Relaxed crystal structures

K2HgGeS4 (I-42m), relaxed in HSEsol:
{"group": "I-42m", "cell": {"a": 7.646, "c": 6.59}, "sites": [["K", "4c", 0, 0.5, 0], ["Hg", "2a", 0, 0, 0], ["Ge", "2b", 0, 0, 0.5], ["S", "8i", 0.1604, 0.1604, 0.2886]]}

KCu4S3 (P4/mmm), relaxed in HSEsol:
{"group": "P4/mmm", "cell": {"a": 3.832, "c": 9.226}, "sites": [["K", "1a", 0, 0, 0], ["S", "1b", 0, 0, 0.5], ["S", "2h", 0.5, 0.5, 0.2055], ["Cu", "4i", 0, 0.5, 0.3407]]}

KPt2S3 (R-3m), relaxed in HSEsol:
{"group": "R-3m", "cell": {"a": 7.018, "c": 19.164}, "sites": [["K", "6c", 0, 0, 0.1933], ["Pt", "3a", 0, 0, 0], ["Pt", "9e", 0.5, 0, 0], ["S", "18h", 0.1699, -0.1699, 0.0605]]}

KAu3S2 (P-3m1), relaxed in HSEsol:
{"group": "P-3m1", "cell": {"a": 6, "c": 5.131}, "sites": [["K", "1b", 0, 0, 0.5], ["Au", "3e", 0.5, 0, 0], ["S", "2d", "1/3", "2/3", 0.3012]]}

KAg3S2 (P-3m1), relaxed in HSEsol:
{"group": "P-3m1", "cell": {"a": 5.77, "c": 5.685}, "sites": [["K", "1b", 0, 0, 0.5], ["Ag", "3e", 0.5, 0, 0], ["S", "2d", "1/3", "2/3", 0.2951]]}

KMo3S3 (P63/m), relaxed in HSEsol:
{"group": "P6_3/m", "cell": {"a": 8.774, "c": 4.373}, "sites": [["K", "2c", "1/3", "2/3", 0.25], ["Mo", "6h", 0.0322, 0.1854, 0.25], ["S", "6h", 0.3508, 0.2884, 0.25]]}

KTaS3 (P63mc), relaxed in HSEsol:
{"group": "P6_3mc", "cell": {"a": 6.958, "c": 5.953}, "sites": [["K", "2b", "1/3", "2/3", 0.75], ["Ta", "2a", 0, 0, 0.0591], ["S", "6c", 0.1619, -0.1619, 0.2638]]}

KAu3S2 (P213), relaxed in HSEsol:
{"group": "P2_13", "cell": {"a": 9.161}, "sites": [["K", "4a", 0.9494, 0.9494, 0.9494], ["Au", "12b", 0.2495, -0.0008, 0.2455], ["S", "4a", 0.2501, 0.2501, 0.2501], ["S", "4a", 0.7512, 0.7512, 0.7512]]}

KAu3S2 (R-3m), relaxed in HSEsol:
{"group": "R-3m", "cell": {"a": 6.953, "c": 12.755}, "sites": [["K", "3a", 0, 0, 0], ["Au", "9e", 0.5, 0, 0], ["S", "6c", 0, 0, 0.2473]]}
